Relaxed structures from a DFT study of a stack of amorphous Al2O3 on amorphous In3GaZn2O8

They can include metastable forms and reference structures, such as a clean host or a free molecule. Learned potentials proposed many of the starting structures, and made any amorphous part.

A periodic cell (Al52Ga10In30O158Zn20), relaxed in r2SCAN:
270
Lattice="11 0 0 0 11 0 0 0 26.1985" pbc="T T T"
O 7.539 9.476 0.247
O 0.334 10.069 0.209
In 8.24 3.519 0.401
In 2.555 3.747 0.646
O 5.542 7.164 0.628
Zn 6.935 0.239 0.814
Zn 3.597 0.338 0.776
O 9.223 5.184 1.015
Ga 5.731 5.274 1.051
In 3.466 7.456 1.105
In 9.393 9.107 1.087
O 5.973 3.193 1.153
O 1.313 7.732 1.159
O 3.853 5.219 1.42
In 0.089 6.028 1.425
Zn 0.046 2.419 1.628
O 9.178 2.24 1.714
O 3.272 9.674 1.741
O 3.292 2.036 1.913
Zn 1.337 9.717 1.96
O 1.037 3.978 2.271
O 5.851 0.112 2.431
O 9.446 7.492 2.416
O 0.863 0.79 2.566
O 8.855 10.52 2.576
Zn 8.458 5.728 2.723
In 5.333 2.121 2.797
O 6.524 5.634 2.761
O 3.933 7.263 3.168
Zn 4.128 5.19 3.423
Ga 10.327 0.092 3.514
Ga 2.341 1.542 3.473
Zn 8.869 2.731 3.538
O 0.572 6.512 3.62
O 0.247 9.44 3.637
In 4.284 9.455 3.574
O 7.162 1.968 3.943
O 9.442 4.507 4.021
Ga 10.196 7.735 4.128
O 4.713 3.526 4.206
O 6.155 8.922 4.209
In 7.267 10.7 4.153
O 3.55 0.373 4.276
In 0.651 4.436 4.32
Zn 2.314 7.123 4.3
O 10.045 1.505 4.608
In 6.421 6.888 4.582
O 2.66 5.29 4.828
O 1.773 2.58 4.886
O 8.544 7.132 5.021
O 2.951 8.719 5.228
Zn 1.184 9.491 5.38
In 6.316 2.879 5.633
O 8.848 10.162 5.576
O 6.854 4.997 5.688
O 10.852 8.099 5.907
Zn 4.309 0.504 6.05
O 6.342 0.488 5.984
In 8.963 4.993 6.071
In 3.147 3.894 6.199
O 0.116 4.845 6.312
O 5.159 6.932 6.278
In 9.167 1.043 6.478
Zn 1.183 1.591 6.521
O 4.517 2.377 6.616
O 8.137 2.951 6.748
In 8.882 8.412 6.857
O 1.19 10.659 6.866
Zn 0.394 6.569 7.074
In 3.89 8.259 7.134
Zn 5.867 5.481 7.326
O 10.622 1.982 7.522
O 4.296 10.304 7.614
O 2.126 2.841 7.734
O 9.369 6.428 7.663
O 1.792 7.761 7.875
O 7.167 8.736 7.999
In 6.431 10.757 8.001
O 4.175 4.72 8.081
Ga 0.938 9.472 8.22
O 8.362 0.546 8.38
In 3.998 2.548 8.705
O 10.181 9.156 8.793
O 5.95 1.712 8.909
In 7.786 2.769 8.853
O 6.836 4.819 8.919
In 0.387 3.024 9.101
Zn 8.644 5.596 9.259
O 4.372 8.038 9.251
O 9.45 3.848 9.705
Zn 2.292 7.502 9.821
O 1.812 9.655 9.846
In 6.568 8.173 9.935
In 3.95 10.116 9.872
O 3.252 1.084 10.005
In 4.833 5.199 10.058
In 9.277 0.065 10.166
O 6.072 10.219 10.193
Ga 10.166 8.047 10.341
O 10.851 1.35 10.389
O 1.844 3.737 10.391
O 8.511 7.199 10.415
O 0.539 6.9 10.617
Zn 1.49 0.438 10.671
O 4.64 3.245 10.721
Zn 5.965 1.621 10.916
O 7.961 1.66 10.87
O 3.212 6.304 11.06
O 6.023 6.491 11.161
O 9.86 9.512 11.517
Ga 3.007 2.744 11.566
In 9.246 2.937 11.849
In 1.437 5.304 11.847
O 3.73 9.534 12.006
Zn 7.884 6.372 12.143
O 2.102 1.29 12.325
In 4.49 7.478 12.299
O 10.849 4.003 12.426
O 7.96 4.516 12.594
O 5.305 1.234 12.681
O 6.252 8.58 12.662
O 2.902 4.074 12.849
Zn 5.516 10.35 12.783
O 10.012 1.392 13.297
Ga 9.919 8.96 13.296
O 8.7 7.559 13.494
Ga 0.831 1.438 13.603
In 2.454 9.473 13.643
O 0.622 8.379 13.725
O 0.911 5.662 14.021
O 3.398 7.535 14.003
Ga 5.884 2.051 14.197
O 5.676 3.897 14.236
Al 10.956 4.221 14.153
Al 7.524 4.208 14.277
Zn 3.842 4.486 14.369
O 7.695 2.407 14.465
In 7.129 8.511 14.572
O 1.308 10.95 14.579
O 0.925 2.878 14.739
O 6.34 10.457 14.666
O 9.399 9.917 14.817
Al 0.747 7.092 14.944
O 9.44 4.491 15.032
In 9.138 1.072 15.21
O 7.273 5.702 15.345
O 3.06 9.392 15.719
Al 3.633 7.642 15.85
O 5.234 1.574 15.923
O 4.039 5.772 15.897
Al 8.963 5.971 15.947
O 10.203 7.254 15.854
O 5.612 7.686 15.932
O 1.914 6.897 16.221
Al 6.134 0.066 16.284
O 2.997 3.531 16.284
Al 9.758 8.958 16.308
Al 1.814 10.529 16.271
Al 5.76 5.857 16.382
Al 1.219 2.647 16.499
O 8.071 8.463 16.62
O 10.38 2.062 16.692
Al 2.365 5.201 16.689
O 7.818 0.396 16.789
O 2.049 1.148 16.883
O 0.275 9.727 16.939
Al 4.529 2.873 16.951
O 0.634 4.324 17.034
O 5.724 4.186 17.215
Al 9.766 3.588 17.385
O 5.484 9.854 17.391
O 8.875 5.171 17.529
Al 6.524 8.283 17.484
O 8.026 2.892 17.82
O 3.844 7.761 17.863
O 6.602 6.419 17.96
Al 7.25 4.465 18.109
O 2.577 10.268 18.221
Al 7.901 1.237 18.34
Al 4.074 9.416 18.344
O 2.533 5.316 18.445
O 4.194 2.045 18.453
Al 2.529 1.149 18.713
Al 0.818 9.637 18.677
O 1.416 2.591 18.81
Al 2.691 6.977 18.945
Al 1.088 4.39 19.078
O 6.452 0.627 19.166
O 10.18 3.511 19.181
O 1.309 8.017 19.164
O 6.802 8.569 19.242
O 10.132 9.114 19.279
O 9.309 0.903 19.367
O 0.019 5.775 19.446
Al 10.868 1.872 19.537
O 0.769 0.226 19.563
Al 7.188 6.836 19.687
O 7.475 4.766 19.866
Al 10.64 7.46 19.91
Al 5.057 1.577 19.967
Al 9.411 5.06 19.952
O 8.899 6.833 20.034
O 4.507 9.393 20.14
Al 6.355 10.025 20.285
Al 9.454 10.376 20.268
O 3.328 0.915 20.405
O 3.402 6.81 20.549
O 1.811 4.338 20.902
O 5.904 6.426 20.867
O 5.889 2.868 20.966
O 7.944 10.237 21.073
O 0.411 1.926 21.279
Al 6.109 4.671 21.315
Al 4.796 7.8 21.296
O 5.543 0.4 21.388
Al 0.927 0.213 21.468
Al 3.769 10.517 21.482
O 9.809 4.657 21.634
Al 2.914 5.524 21.643
O 0.122 7.453 21.626
O 2.054 9.848 21.551
O 10.384 10.426 21.745
O 6.135 8.817 21.973
Al 1.345 3.119 22.09
O 4.334 4.602 22.207
Al 6.477 1.711 22.301
Al 1.671 8.176 22.393
Al 0.08 5.777 22.528
O 3.594 8.286 22.589
O 8.141 2.301 22.69
Al 7.524 9.594 22.659
O 7.153 4.871 22.828
O 1.857 6.324 22.809
O 2.736 2.43 23.005
Al 8.788 4.101 22.974
O 0.611 4.064 23.338
O 3.954 10.93 23.298
O 0.988 0.435 23.44
Al 10.416 10.009 23.439
Al 4.113 3.422 23.514
O 8.943 8.911 23.478
O 7.002 0.097 23.575
O 5.558 2.407 23.688
O 9.789 5.901 23.776
Al 2.624 0.876 23.885
O 0.711 8.819 23.866
O 4.959 6.433 24.097
Al 6.511 5.765 24.238
Al 4.1 7.905 24.217
Al 8.504 1.499 24.26
Al 9.204 7.389 24.426
Al 5.381 10.801 24.354
O 9.801 0.327 24.576
O 9.311 3.366 24.602
O 7.509 7.118 24.848
O 5.343 9.098 24.823
Al 0.04 3.857 24.969
O 3.978 3.395 25.299
Al 0.505 0.611 25.366
O 2.776 8.046 25.352
O 2.325 0.627 25.563
Al 5.656 2.589 25.594
O 6.561 4.606 25.577
Al 0.982 8.41 25.628
O 7.431 1.787 25.658
O 5.16 0.766 25.831
O 10.224 7.774 25.807
Al 6.508 8.215 25.834
O 0.429 2.336 25.864
O 0.993 4.958 25.972

A periodic cell (Al52Ga10In30O158Zn20), relaxed in HSE06:
270
Lattice="11 0 0 0 11 0 0 0 26.1985" pbc="T T T"
O 7.539 9.465 0.244
O 0.331 10.059 0.204
In 8.246 3.52 0.397
O 5.532 7.182 0.612
In 2.585 3.748 0.659
Zn 6.928 0.225 0.8
Zn 3.6 0.335 0.77
O 9.246 5.164 1.026
Ga 5.743 5.3 1.046
O 5.995 3.192 1.137
In 3.464 7.463 1.095
O 1.312 7.707 1.135
In 9.382 9.087 1.081
O 3.873 5.219 1.415
In 0.104 6.004 1.418
Zn 0.06 2.406 1.614
O 9.188 2.254 1.709
O 3.272 9.669 1.746
O 3.304 2.029 1.918
Zn 1.334 9.709 1.95
O 1.055 3.966 2.272
O 5.864 0.126 2.429
O 9.468 7.483 2.402
O 0.871 0.787 2.574
O 8.864 10.493 2.581
Zn 8.474 5.72 2.727
In 5.365 2.124 2.773
O 6.534 5.667 2.752
O 3.914 7.26 3.148
Zn 4.134 5.169 3.421
Ga 10.334 0.078 3.506
Ga 2.355 1.53 3.479
Zn 8.882 2.701 3.542
O 0.577 6.491 3.607
O 0.257 9.432 3.636
In 4.262 9.433 3.582
O 7.167 1.954 3.953
O 9.447 4.486 4.024
Ga 10.21 7.724 4.111
O 4.742 3.501 4.178
O 6.139 8.926 4.193
In 7.262 10.694 4.157
O 3.528 0.335 4.29
In 0.657 4.425 4.311
Zn 2.321 7.09 4.298
O 10.041 1.468 4.617
In 6.438 6.9 4.585
O 2.675 5.256 4.835
O 1.777 2.57 4.887
O 8.546 7.134 4.996
O 2.942 8.688 5.232
Zn 1.186 9.479 5.391
In 6.314 2.881 5.617
O 8.822 10.165 5.597
O 6.864 4.993 5.681
O 10.84 8.09 5.891
Zn 4.332 0.503 6.046
O 6.351 0.488 5.995
In 8.967 4.971 6.058
In 3.116 3.877 6.228
O 0.116 4.853 6.284
O 5.17 6.935 6.265
In 9.156 1.04 6.488
Zn 1.164 1.586 6.528
O 4.52 2.389 6.61
O 8.114 2.941 6.752
In 8.884 8.398 6.833
O 1.161 10.651 6.875
Zn 0.375 6.569 7.067
In 3.892 8.248 7.12
Zn 5.859 5.466 7.311
O 10.598 2.035 7.492
O 9.348 6.407 7.638
O 4.322 10.278 7.599
O 2.127 2.816 7.757
O 1.785 7.755 7.865
O 7.181 8.733 7.966
In 6.446 10.749 8.001
O 4.169 4.705 8.078
Ga 0.933 9.462 8.227
O 8.365 0.55 8.403
In 4.008 2.523 8.701
O 10.184 9.132 8.791
O 5.958 1.706 8.931
In 7.779 2.768 8.851
O 6.82 4.814 8.918
In 0.365 2.995 9.113
Zn 8.633 5.585 9.249
O 4.377 8.012 9.214
O 9.432 3.83 9.716
Zn 2.256 7.506 9.817
O 1.833 9.633 9.836
In 6.553 8.133 9.861
In 3.969 10.082 9.852
O 3.293 1.038 9.973
In 4.798 5.211 10.042
In 9.267 0.088 10.196
O 6.078 10.159 10.171
O 10.89 1.291 10.334
Ga 10.133 8.055 10.343
O 1.788 3.77 10.395
O 8.488 7.19 10.407
O 0.506 6.914 10.636
Zn 1.546 0.433 10.663
O 4.591 3.261 10.71
Zn 5.947 1.647 10.93
O 7.965 1.678 10.891
O 3.188 6.318 11.049
O 5.986 6.51 11.132
O 9.823 9.514 11.523
Ga 2.961 2.825 11.572
In 9.2 2.976 11.886
In 1.39 5.336 11.851
O 3.714 9.531 12.015
Zn 7.838 6.416 12.157
O 2.098 1.353 12.305
In 4.463 7.479 12.29
O 10.829 3.998 12.439
O 7.94 4.553 12.626
O 5.348 1.219 12.695
O 6.204 8.54 12.733
O 2.887 4.147 12.848
Zn 5.506 10.33 12.803
O 10.023 1.417 13.311
Ga 9.903 8.974 13.308
O 8.675 7.593 13.511
Ga 0.843 1.458 13.602
O 0.607 8.397 13.748
In 2.453 9.447 13.661
O 0.858 5.688 14.001
O 3.396 7.527 14.01
Ga 5.9 2.035 14.216
Al 10.946 4.226 14.164
O 5.671 3.879 14.258
Al 7.509 4.214 14.3
Zn 3.84 4.473 14.386
O 7.705 2.416 14.466
In 7.108 8.515 14.604
O 1.354 10.969 14.563
O 0.937 2.896 14.743
O 6.348 10.464 14.689
O 9.414 9.944 14.829
Al 0.73 7.098 14.953
O 9.44 4.491 15.057
In 9.144 1.088 15.215
O 7.27 5.695 15.374
O 3.049 9.38 15.729
O 5.248 1.576 15.941
O 4.041 5.772 15.917
O 10.189 7.262 15.866
Al 3.624 7.632 15.857
Al 8.961 5.97 15.963
O 5.61 7.681 15.955
O 1.907 6.877 16.214
Al 6.148 0.069 16.307
O 3.008 3.533 16.29
Al 9.754 8.971 16.308
Al 1.816 10.534 16.268
Al 5.757 5.859 16.407
Al 1.219 2.652 16.505
O 8.065 8.484 16.625
O 10.382 2.076 16.686
Al 2.371 5.197 16.707
O 7.829 0.416 16.796
O 2.045 1.152 16.887
O 0.278 9.731 16.936
Al 4.538 2.875 16.963
O 0.645 4.324 17.044
O 5.729 4.189 17.236
Al 9.773 3.595 17.391
O 5.488 9.853 17.401
O 8.886 5.177 17.547
Al 6.525 8.282 17.496
O 8.037 2.905 17.832
O 3.833 7.762 17.867
O 6.611 6.419 17.971
Al 7.259 4.474 18.119
O 2.578 10.275 18.22
Al 7.909 1.25 18.347
Al 4.071 9.415 18.341
O 4.196 2.047 18.459
O 2.531 5.319 18.458
Al 2.534 1.151 18.715
Al 0.821 9.641 18.674
O 1.421 2.592 18.814
Al 2.687 6.98 18.955
Al 1.086 4.391 19.084
O 6.459 0.636 19.164
O 10.195 3.517 19.185
O 1.31 8.023 19.166
O 6.796 8.562 19.25
O 10.139 9.119 19.276
O 9.32 0.912 19.366
Al 10.878 1.875 19.542
O 0.024 5.78 19.451
O 0.771 0.227 19.565
Al 7.192 6.833 19.698
O 7.48 4.775 19.874
Al 9.417 5.069 19.948
Al 10.644 7.465 19.91
Al 5.063 1.578 19.971
O 8.905 6.837 20.031
O 4.506 9.397 20.135
Al 6.355 10.027 20.283
Al 9.466 10.383 20.261
O 3.334 0.916 20.403
O 3.409 6.809 20.552
O 1.815 4.342 20.908
O 5.909 6.426 20.879
O 5.891 2.873 20.973
O 7.951 10.241 21.056
O 0.426 1.926 21.28
Al 6.114 4.672 21.328
Al 4.801 7.805 21.292
O 5.55 0.406 21.381
Al 0.933 0.212 21.467
Al 3.772 10.519 21.475
O 9.814 4.662 21.628
Al 2.918 5.527 21.649
O 0.127 7.457 21.624
O 2.059 9.851 21.552
O 10.388 10.432 21.74
O 6.136 8.832 21.957
Al 1.348 3.125 22.092
O 4.334 4.603 22.219
Al 6.487 1.715 22.303
Al 1.673 8.178 22.39
Al 0.081 5.78 22.518
O 3.595 8.287 22.583
Al 7.526 9.608 22.643
O 8.145 2.32 22.695
O 7.154 4.877 22.837
O 1.854 6.328 22.805
O 2.733 2.438 23.017
Al 8.802 4.132 22.984
O 0.606 4.069 23.335
O 3.957 10.94 23.285
O 0.993 0.433 23.434
Al 10.413 10.009 23.429
Al 4.118 3.418 23.52
O 8.939 8.918 23.46
O 7.001 0.106 23.555
O 5.559 2.402 23.689
O 9.772 5.907 23.751
Al 2.624 0.875 23.878
O 0.708 8.82 23.859
O 4.966 6.451 24.096
Al 6.512 5.776 24.241
Al 4.101 7.917 24.212
Al 8.526 1.526 24.256
Al 5.386 10.815 24.333
Al 9.202 7.399 24.406
O 9.805 0.33 24.56
O 9.324 3.372 24.604
O 7.51 7.133 24.833
O 5.344 9.113 24.807
Al 0.06 3.827 24.969
O 3.991 3.389 25.303
O 2.777 8.053 25.348
Al 0.511 0.591 25.351
O 2.329 0.608 25.551
O 7.441 1.795 25.644
Al 5.666 2.579 25.591
O 6.579 4.638 25.592
Al 0.976 8.409 25.62
O 5.17 0.761 25.824
O 10.216 7.783 25.786
Al 6.501 8.222 25.814
O 0.429 2.307 25.852
O 1.01 4.918 25.98
